Relaxed structures from a DFT study of Mg substituting for Ru at the Σ5 (310)[001] symmetric tilt grain boundary in CsCl-type RuAl

They can include metastable forms and reference structures, such as a clean host or a free molecule. Learned potentials proposed many of the starting structures, and made any amorphous part.

A bicrystal and its third vector (Al78MgRu77), relaxed in r2SCAN:
156
Lattice="8.9491 0 0 0 9.4332 -0.0144 0 -0.0383 25.0734" pbc="T T T"
Ru 1.492 8.681 0.613
Ru 4.475 8.677 0.614
Ru 7.458 8.681 0.613
Al 0.001 4.094 0.862
Al 2.983 4.096 0.86
Al 5.968 4.096 0.86
Ru 1.491 5.921 1.696
Ru 4.475 5.922 1.691
Ru 7.459 5.921 1.696
Al 0.001 0.981 1.966
Al 2.982 0.978 1.964
Al 5.968 0.978 1.964
Ru 1.493 2.958 2.542
Ru 4.475 2.957 2.536
Ru 7.458 2.958 2.542
Al 0.001 7.753 2.631
Al 2.983 7.752 2.63
Al 5.967 7.752 2.63
Al 0.001 4.799 3.627
Al 2.986 4.8 3.625
Al 5.964 4.8 3.625
Ru 1.492 0.101 3.692
Ru 4.475 0.101 3.688
Ru 7.458 0.101 3.692
Al 0.001 2.03 4.544
Al 2.986 2.029 4.542
Al 5.964 2.029 4.542
Ru 1.492 6.712 4.479
Ru 4.475 6.714 4.479
Ru 7.458 6.712 4.479
Ru 1.495 3.869 5.496
Ru 4.475 3.869 5.496
Ru 7.456 3.869 5.496
Al 0.001 8.548 5.555
Al 2.986 8.549 5.553
Al 5.964 8.549 5.553
Ru 1.496 1.039 6.435
Ru 4.475 1.04 6.444
Ru 7.454 1.039 6.435
Al 0.001 5.8 6.361
Al 2.991 5.801 6.361
Al 5.959 5.801 6.361
Al 0.001 2.88 7.394
Al 2.99 2.88 7.405
Al 5.961 2.881 7.405
Ru 1.497 7.62 7.414
Ru 4.475 7.625 7.419
Ru 7.454 7.621 7.414
Ru 1.501 4.832 8.22
Ru 4.475 4.821 8.239
Ru 7.449 4.832 8.22
Al 0.001 0.11 8.3
Al 2.991 0.12 8.318
Al 5.959 0.12 8.318
Al 0.001 6.605 9.306
Al 2.996 6.601 9.308
Al 5.954 6.601 9.308
Ru 1.488 1.988 9.376
Ru 4.476 2.009 9.435
Ru 7.463 1.988 9.376
Al 0.001 3.98 9.948
Al 2.972 3.958 10.011
Al 5.979 3.957 10.011
Ru 1.504 8.456 10.172
Ru 4.475 8.473 10.203
Ru 7.446 8.456 10.173
Al 0.001 0.719 10.984
Al 2.972 0.804 11.045
Al 5.979 0.804 11.045
Ru 1.498 5.596 11.357
Ru 4.476 5.576 11.374
Ru 7.453 5.596 11.356
Al 0.001 7.665 11.984
Al 2.963 7.665 11.983
Al 5.987 7.665 11.984
Ru 3.171 2.929 12.219
Ru 5.783 2.929 12.219
Mg 0.001 2.836 12.327
Ru 1.517 0.427 13.092
Ru 7.436 0.426 13.092
Ru 4.477 0.719 13.162
Al 2.991 5.327 13.411
Al 5.961 5.327 13.411
Al 0.002 5.35 13.435
Ru 1.542 3.518 14.252
Ru 4.477 3.462 14.332
Ru 7.411 3.518 14.253
Al 0.002 8.352 14.523
Al 3.005 8.365 14.521
Al 5.947 8.365 14.521
Al 0.002 1.627 15.074
Al 2.945 1.593 15.114
Al 6.008 1.593 15.115
Ru 1.5 6.416 15.144
Ru 4.476 6.396 15.137
Ru 7.452 6.416 15.145
Al 0.002 4.546 16.166
Al 2.959 4.553 16.187
Al 5.994 4.553 16.188
Ru 1.489 9.272 16.236
Ru 4.476 9.282 16.241
Ru 7.464 9.272 16.236
Ru 1.49 2.627 17.026
Ru 4.476 2.629 17.014
Ru 7.463 2.627 17.025
Al 0.002 7.339 17.108
Al 2.983 7.344 17.112
Al 5.97 7.344 17.112
Ru 4.476 5.481 18.05
Al 0.002 0.805 18.1
Al 2.98 0.802 18.107
Al 5.973 0.802 18.107
Ru 1.49 5.481 18.056
Ru 7.462 5.481 18.057
Al 0.002 3.554 18.917
Al 2.983 3.553 18.914
Al 5.969 3.553 18.914
Ru 1.49 8.315 18.993
Ru 4.476 8.315 18.989
Ru 7.462 8.315 18.993
Ru 1.489 1.729 19.968
Ru 4.476 1.733 19.964
Ru 7.463 1.729 19.968
Al 0.002 6.465 19.955
Al 2.986 6.465 19.95
Al 5.966 6.465 19.95
Ru 1.494 4.528 20.795
Ru 4.476 4.524 20.794
Ru 7.458 4.528 20.795
Al 0.002 9.233 20.864
Al 2.984 9.236 20.859
Al 5.969 9.236 20.859
Al 0.001 2.747 21.858
Al 2.983 2.745 21.856
Al 5.969 2.745 21.856
Ru 1.495 7.364 21.918
Ru 4.476 7.367 21.913
Ru 7.457 7.364 21.918
Al 0.001 5.402 22.569
Al 2.986 5.402 22.569
Al 5.966 5.402 22.569
Ru 1.493 0.873 22.74
Ru 4.476 0.873 22.738
Ru 7.459 0.873 22.74
Al 0.001 8.551 23.569
Al 2.985 8.553 23.569
Al 5.966 8.553 23.569
Ru 1.492 3.736 23.907
Ru 4.476 3.734 23.906
Ru 7.46 3.736 23.907
Al 0.001 1.702 24.515
Al 2.985 1.703 24.514
Al 5.967 1.703 24.514
Ru 0.001 6.457 24.769
Ru 2.976 6.459 24.766
Ru 5.974 6.459 24.766

A bicrystal and its third vector (Al26MgRu25), relaxed in r2SCAN:
52
Lattice="2.983 0 0 0 9.4332 0.0035 0.0001 0.0094 25.1501" pbc="T T T"
Ru 1.493 8.679 0.606
Al 0.001 4.092 0.854
Ru 1.493 5.916 1.685
Al 0.001 0.971 1.961
Ru 1.493 2.952 2.53
Al 0.001 7.745 2.623
Al 0.001 4.797 3.616
Ru 1.492 0.093 3.687
Al 0.001 2.024 4.531
Ru 1.493 6.71 4.474
Ru 1.492 3.861 5.482
Al 0.001 8.544 5.551
Al 0.001 5.791 6.35
Ru 1.493 1.036 6.427
Al 0.001 2.887 7.391
Ru 1.493 7.61 7.412
Ru 1.493 4.835 8.217
Al 0.001 0.106 8.301
Al 0.001 6.595 9.329
Ru 1.493 1.998 9.37
Al 0.001 3.969 9.987
Ru 1.493 8.462 10.169
Al 0.001 0.777 10.998
Ru 1.493 5.589 11.387
Al 0.001 7.703 11.996
Mg 0.002 2.901 12.452
Ru 1.493 0.442 13.079
Al 0.001 5.466 13.496
Ru 1.493 3.675 14.424
Al 0.001 8.421 14.561
Al 0.001 1.686 15.08
Ru 1.493 6.516 15.272
Al 0.001 4.642 16.272
Ru 1.493 9.385 16.279
Ru 1.493 2.692 17.088
Al 0.001 7.458 17.193
Ru 1.493 5.573 18.138
Al 0.001 0.876 18.171
Al 0.001 3.638 18.979
Ru 1.493 8.406 19.067
Ru 1.493 1.818 20.031
Al 0.001 6.556 20.026
Ru 1.493 4.614 20.865
Al 0.001 9.329 20.934
Al 0.001 2.832 21.927
Ru 1.493 7.455 21.983
Al 0.001 5.49 22.64
Ru 1.493 0.962 22.81
Al 0.001 8.642 23.638
Ru 1.493 3.823 23.981
Al 0.001 1.792 24.586
Ru 0.001 6.55 24.837
